Relaxed structures: P63/mmc Ru(10-10) on I4/mmm Sr2TiO4(001)

4 cells of Ru(10-10) on 3 of Sr2TiO4(001), with [1-210] along [1-10]; the film is strained by +1.7% and −3.5% in the plane and +0.7% along its normal. The learned potential PET-MAD placed the film on the substrate, for up to three pairs of terminations. DFT then relaxed up to 6 Å on each side of the interface, with the rest of the substrate held and the rest of the film rigid, and the same atoms of each slab alone.

The interface (O36Ru40Sr18Ti9), relaxed in r2SCAN+rVV10:
103
Lattice="3.8813 3.8813 0 -7.7626 3.8813 0 0 0 43.2" pbc="T T F"
O -3.888 3.88 7.147
O -0.007 3.88 7.147
O 3.875 3.88 7.147
Sr -1.936 1.946 7.313
Sr 1.946 1.946 7.313
Sr -1.936 5.828 7.313
Ti 0.002 0.004 9.087
O -3.884 1.942 9.099
O -0.003 1.942 9.099
O -5.825 3.882 9.101
Ti -3.879 3.885 9.087
O -1.944 3.882 9.101
Ti 0.002 3.885 9.087
O 1.937 3.882 9.101
O -3.884 5.823 9.099
Sr -1.939 1.944 10.945
Sr 1.942 1.944 10.945
Sr -1.939 5.825 10.945
O -3.886 3.882 11.1
O -0.005 3.882 11.1
O 3.876 3.882 11.1
O -1.941 1.941 13.413
O 1.941 1.941 13.413
O -1.941 5.822 13.413
Sr 0 0 13.572
Sr -3.881 3.881 13.572
Sr 0 3.881 13.572
O -3.881 1.941 15.403
Ti -1.941 1.941 15.403
O 0 1.941 15.403
Ti 1.941 1.941 15.403
O -5.822 3.881 15.403
O -1.941 3.881 15.403
O 1.941 3.881 15.403
O -3.881 5.822 15.403
Ti -1.941 5.822 15.403
Sr 0 0 17.233
Sr -3.881 3.881 17.233
Sr 0 3.881 17.233
O -1.941 1.941 17.392
O 1.941 1.941 17.392
O -1.941 5.822 17.392
O 0.003 0.003 19.634
O -3.82 3.822 19.728
O -0.055 3.937 19.73
Sr -1.926 1.927 19.861
Sr 1.94 1.94 19.851
Sr -1.953 5.834 19.861
O -0.001 1.958 21.635
O -5.802 3.877 21.627
O 1.926 3.884 21.632
O -3.876 5.804 21.627
Ti -3.895 3.895 21.664
Ti 0.015 3.867 21.666
Ti -3.881 7.761 21.702
O -3.879 1.94 21.795
O -1.938 3.881 21.797
Sr -1.965 1.962 23.501
Sr -5.822 5.82 23.52
Sr -1.917 5.799 23.501
O -3.871 7.756 23.516
O 0.131 3.762 23.786
O -4.007 4.008 23.785
Ru 0.359 3.539 25.878
Ru -4.236 4.244 25.881
Ru -1.36 1.381 26.228
Ru -2.521 6.411 26.224
Ru 1.06 1.068 26.84
Ru -3.881 1.951 26.849
Ru 2.823 2.841 26.839
Ru -1.938 3.895 26.841
Ru -0.458 2.449 28.403
Ru -5.327 3.427 28.403
Ru 1.449 4.361 28.405
Ru -3.42 5.34 28.4
Ru 0.002 0.013 29.135
Ru -2.912 2.926 29.138
Ru -0.966 4.863 29.139
Ru 1.943 1.953 29.182
Ru -1.454 1.467 30.731
Ru -2.424 6.322 30.731
Ru 0.485 3.413 30.755
Ru -4.363 4.376 30.754
Ru 0.972 0.984 31.517
Ru -3.88 1.954 31.517
Ru 2.913 2.924 31.517
Ru -1.939 3.894 31.517
Ru -0.483 2.438 33.102
Ru -5.335 3.409 33.102
Ru 1.457 4.379 33.102
Ru -3.394 5.349 33.102
Ru 0.002 0.011 33.875
Ru 1.943 1.952 33.875
Ru -2.909 2.922 33.875
Ru -0.968 4.863 33.875
Ru -1.452 1.467 35.415
Ru 0.489 3.408 35.415
Ru -4.363 4.378 35.415
Ru -2.422 6.319 35.415
Ru 0.974 0.985 36.103
Ru -3.878 1.955 36.103
Ru 2.914 2.925 36.103
Ru -1.937 3.896 36.103

The strained slab of P63/mmc Ru(10-10) alone (Ru40), relaxed in r2SCAN+rVV10:
40
Lattice="3.8813 3.8813 0 -7.7626 3.8813 0 0 0 23.04" pbc="T T F"
Ru -1.452 1.47 6.487
Ru 0.489 3.41 6.487
Ru -4.363 4.381 6.487
Ru -2.422 6.321 6.487
Ru 0.974 0.984 7.238
Ru -3.877 1.954 7.238
Ru 2.915 2.925 7.238
Ru -1.937 3.895 7.238
Ru -0.481 2.44 8.772
Ru -5.333 3.41 8.772
Ru 1.459 4.38 8.772
Ru -3.392 5.351 8.772
Ru 0.004 0.014 9.544
Ru 1.945 1.955 9.544
Ru -2.907 2.925 9.544
Ru -0.966 4.866 9.544
Ru -1.451 1.47 11.13
Ru 0.489 3.41 11.13
Ru -4.362 4.38 11.13
Ru -2.422 6.321 11.13
Ru 0.974 0.985 11.903
Ru -3.877 1.955 11.903
Ru 2.915 2.925 11.903
Ru -1.937 3.896 11.903
Ru -0.481 2.439 13.487
Ru -5.333 3.409 13.487
Ru 1.459 4.38 13.487
Ru -3.392 5.35 13.487
Ru 0.004 0.012 14.261
Ru 1.945 1.953 14.261
Ru -2.906 2.923 14.261
Ru -0.966 4.864 14.261
Ru -1.45 1.468 15.801
Ru 0.491 3.409 15.801
Ru -4.361 4.379 15.801
Ru -2.42 6.32 15.801
Ru 0.976 0.986 16.488
Ru -3.876 1.956 16.488
Ru 2.917 2.926 16.488
Ru -1.935 3.897 16.488
